Relaxed structures: P-3m1 Ba5Ta4O15(0001) on Pnnm FeP2(001)

2 cells of Ba5Ta4O15(0001) on 2 of FeP2(001), with [11-20] along [010]; the film is strained by −1.7% and −2.7% in the plane and +2.0% along its normal. The learned potential PET-MAD placed the film on the substrate, for up to three pairs of terminations. DFT then relaxed up to 6 Å on each side of the interface, with the rest of the substrate held and the rest of the film rigid, and the same atoms of each slab alone.

The interface (20 Ba, 34 Fe, 60 O, 68 P and 16 Ta atoms), relaxed in r2SCAN+rVV10:
198
Lattice="0 5.6211 0 -9.8365 0 0 0 0 60.48" pbc="T T F"
P -9.035 2.02 7.444
P -4.117 2.02 7.444
P -5.71 3.601 7.44
P -0.792 3.601 7.44
Fe -9.833 0.001 7.456
Fe -4.915 0.001 7.456
P -6.534 0.743 8.642
P -1.616 0.743 8.642
P -8.213 4.885 8.638
P -3.294 4.885 8.638
Fe -7.375 2.813 8.667
Fe -2.457 2.813 8.667
P -8.996 2.074 10.045
P -4.078 2.074 10.045
P -5.756 3.555 10.045
P -0.838 3.555 10.045
Fe -9.834 0.002 10.068
Fe -4.915 0.002 10.068
P -6.535 0.731 11.384
P -1.617 0.731 11.384
Fe -7.377 2.811 11.387
Fe -2.459 2.811 11.387
P -8.218 4.89 11.384
P -3.299 4.89 11.384
Fe -4.918 0 12.729
Fe 0 0 12.729
P -8.996 2.076 12.729
P -4.078 2.076 12.729
P -5.758 3.545 12.729
P -0.84 3.545 12.729
P -6.537 0.735 14.084
P -1.619 0.735 14.084
Fe -7.377 2.811 14.084
Fe -2.459 2.811 14.084
P -8.217 4.886 14.084
P -3.299 4.886 14.084
Fe -4.918 0 15.439
Fe 0 0 15.439
P -8.996 2.076 15.439
P -4.078 2.076 15.439
P -5.758 3.545 15.439
P -0.84 3.545 15.439
P -6.537 0.735 16.795
P -1.619 0.735 16.795
Fe -7.377 2.811 16.795
Fe -2.459 2.811 16.795
P -8.217 4.886 16.795
P -3.299 4.886 16.795
Fe -4.918 0 18.15
Fe 0 0 18.15
P -8.996 2.076 18.15
P -4.078 2.076 18.15
P -5.758 3.545 18.15
P -0.84 3.545 18.15
P -6.537 0.735 19.505
P -1.619 0.735 19.505
Fe -7.377 2.811 19.505
Fe -2.459 2.811 19.505
P -8.217 4.886 19.505
P -3.299 4.886 19.505
Fe -4.918 0 20.861
Fe 0 0 20.861
P -8.996 2.076 20.861
P -4.078 2.076 20.861
P -5.758 3.545 20.861
P -0.84 3.545 20.861
P -6.537 0.735 22.216
P -1.619 0.735 22.216
Fe -7.377 2.811 22.216
Fe -2.459 2.811 22.216
P -8.217 4.886 22.216
P -3.299 4.886 22.216
Fe -4.918 0 23.572
Fe 0 0 23.572
P -8.996 2.076 23.572
P -4.078 2.076 23.572
P -5.758 3.545 23.572
P -0.84 3.545 23.572
P -6.536 0.734 24.936
P -1.61 0.73 24.944
Fe -7.378 2.814 24.937
Fe -2.459 2.808 24.934
P -8.226 4.892 24.944
P -3.3 4.888 24.935
Fe 0.001 0.001 26.289
P -9.002 2.063 26.268
P -4.078 2.067 26.252
P -5.762 3.552 26.253
P -0.83 3.559 26.257
Fe -4.918 5.62 26.288
Fe -7.395 2.801 27.637
Fe -2.441 2.824 27.624
P -6.537 0.727 27.719
P -3.302 4.904 27.722
P -1.606 0.743 27.778
P -8.233 4.881 27.778
P -4.164 2.078 28.701
P -5.674 3.588 28.71
P -9.045 2.027 28.849
P -0.781 3.562 28.798
Fe -4.926 0.022 29.022
Fe -0.006 5.608 29.043
O -4.995 0.154 30.988
Ba -2.363 1.463 31.028
Ba -7.485 4.186 31.039
O -0.072 5.515 31.078
O -7.41 1.423 31.549
O -5.048 2.913 31.536
O -2.48 4.224 31.543
O -0.083 2.769 31.597
Ta -5.729 1.379 32.236
Ta -0.827 4.287 32.304
Ba -4.094 4.208 33.515
Ba -8.985 1.442 33.56
O -1.56 0.066 33.75
O -4.034 1.369 33.694
O -8.96 4.29 33.73
O -6.475 5.588 33.733
O -6.55 2.788 33.829
O -1.638 2.87 33.837
Ta -2.438 1.435 34.817
Ta -7.341 4.225 34.812
O -8.179 0.019 36.058
O -3.261 0.02 36.059
Ba -5.718 1.424 36.058
O -0.801 1.421 36.058
O -8.179 2.83 36.059
O -3.26 2.83 36.058
O -5.719 4.232 36.058
Ba -0.8 4.234 36.058
Ta -8.997 1.425 37.301
Ta -4.078 4.236 37.301
O -4.905 0.023 38.342
O -7.37 1.415 38.349
O -9.823 2.834 38.342
O -2.451 4.226 38.349
O -9.812 0.024 38.353
O -4.894 2.835 38.353
Ba -2.441 1.426 38.601
Ba -7.359 4.236 38.601
Ta -5.716 1.426 39.813
Ta -0.797 4.236 39.813
O -6.518 0.026 40.706
O -1.625 0.015 40.694
O -4.096 1.401 40.7
O -6.543 2.826 40.694
O -1.599 2.837 40.706
O -9.014 4.211 40.7
Ba -8.995 1.427 41.27
Ba -4.077 4.237 41.27
Ba -2.44 1.422 42.868
Ba -7.358 4.232 42.868
O -4.892 0.022 43.445
O -0.004 0.013 43.432
O -7.343 1.442 43.44
O -9.81 2.832 43.445
O -4.922 2.824 43.432
O -2.424 4.252 43.44
Ta -5.72 1.421 44.324
Ta -0.802 4.232 44.324
Ba -8.995 1.422 45.537
Ba -4.077 4.233 45.537
O -6.544 0.014 45.786
O -1.613 0.014 45.798
O -4.068 1.427 45.788
O -6.532 2.825 45.798
O -1.626 2.825 45.786
O -8.986 4.237 45.788
Ta -2.439 1.421 46.837
Ta -7.357 4.232 46.837
O -8.179 0.019 48.079
O -3.261 0.02 48.08
Ba -5.718 1.424 48.08
O -0.801 1.421 48.079
O -8.179 2.83 48.08
O -3.26 2.83 48.079
O -5.719 4.232 48.079
Ba -0.8 4.234 48.08
Ta -8.996 1.424 49.326
Ta -4.077 4.234 49.326
O -9.812 0.025 50.375
O -4.892 0.011 50.377
O -7.38 1.423 50.382
O -9.81 2.822 50.377
O -4.894 2.836 50.375
O -2.462 4.234 50.382
Ba -2.436 1.426 50.67
Ba -7.354 4.237 50.67
Ta -5.71 1.427 51.867
Ta -0.792 4.238 51.867
O -6.524 0.027 52.731
O -1.6 0.013 52.74
O -4.092 1.417 52.735
O -6.518 2.824 52.74
O -1.605 2.838 52.731
O -9.01 4.228 52.735
Ba -8.981 1.436 53.142
Ba -4.062 4.247 53.142

The strained slab of P-3m1 Ba5Ta4O15(0001) alone (20 Ba, 60 O and 16 Ta atoms), relaxed in r2SCAN+rVV10:
96
Lattice="0 5.6211 0 -9.8365 0 0 0 0 35.84" pbc="T T F"
Ba -2.473 1.416 6.907
Ba -7.391 4.227 6.907
O -4.773 0.132 7.279
O -0.183 0.102 7.287
O -7.351 1.245 7.281
O -9.691 2.943 7.279
O -5.102 2.913 7.286
O -2.433 4.056 7.281
Ta -5.742 1.424 8.156
Ta -0.824 4.235 8.155
Ba -9.016 1.426 9.352
Ba -4.098 4.236 9.351
O -1.678 0.003 9.641
O -4.074 1.466 9.631
O -6.596 2.814 9.641
O -1.604 2.803 9.637
O -8.992 4.276 9.631
O -6.523 5.613 9.638
Ta -2.456 1.425 10.696
Ta -7.374 4.236 10.696
O -8.194 0.021 11.932
O -3.276 0.021 11.933
Ba -5.733 1.425 11.932
O -0.816 1.422 11.932
O -8.194 2.831 11.933
O -3.275 2.831 11.932
O -5.734 4.233 11.932
Ba -0.815 4.235 11.932
Ta -9.012 1.426 13.175
Ta -4.093 4.237 13.175
O -9.827 0.025 14.227
O -4.92 0.024 14.215
O -7.385 1.416 14.223
O -4.909 2.836 14.227
O -0.002 2.835 14.215
O -2.466 4.226 14.223
Ba -2.456 1.427 14.475
Ba -7.375 4.237 14.475
Ta -5.731 1.427 15.687
Ta -0.813 4.237 15.687
O -6.533 0.027 16.579
O -1.64 0.016 16.568
O -4.111 1.401 16.574
O -6.558 2.827 16.568
O -1.614 2.838 16.579
O -9.029 4.212 16.574
Ba -9.01 1.427 17.143
Ba -4.092 4.238 17.143
Ba -2.455 1.423 18.742
Ba -7.373 4.233 18.742
O -4.907 0.023 19.318
O -0.019 0.014 19.306
O -7.358 1.443 19.313
O -9.825 2.833 19.318
O -4.937 2.825 19.306
O -2.439 4.253 19.313
Ta -5.735 1.422 20.197
Ta -0.817 4.233 20.197
Ba -9.01 1.423 21.411
Ba -4.092 4.234 21.411
O -6.559 0.015 21.66
O -1.629 0.015 21.672
O -4.083 1.428 21.661
O -6.547 2.826 21.672
O -1.641 2.826 21.66
O -9.001 4.238 21.661
Ta -2.454 1.422 22.71
Ta -7.372 4.233 22.71
O -8.194 0.021 23.953
O -3.276 0.021 23.954
Ba -5.733 1.425 23.953
O -0.816 1.422 23.953
O -8.194 2.831 23.954
O -3.275 2.831 23.953
O -5.734 4.233 23.953
Ba -0.815 4.235 23.953
Ta -9.011 1.425 25.2
Ta -4.093 4.236 25.2
O -9.827 0.026 26.248
O -4.909 2.837 26.248
O -4.907 0.012 26.25
O -7.395 1.424 26.256
O -9.825 2.823 26.25
O -2.477 4.235 26.256
Ba -2.451 1.427 26.544
Ba -7.369 4.238 26.544
Ta -5.725 1.428 27.741
Ta -0.807 4.239 27.741
O -6.539 0.028 28.605
O -1.615 0.014 28.614
O -4.107 1.418 28.609
O -6.533 2.825 28.614
O -1.621 2.839 28.605
O -9.025 4.229 28.609
Ba -8.996 1.437 29.016
Ba -4.078 4.248 29.016
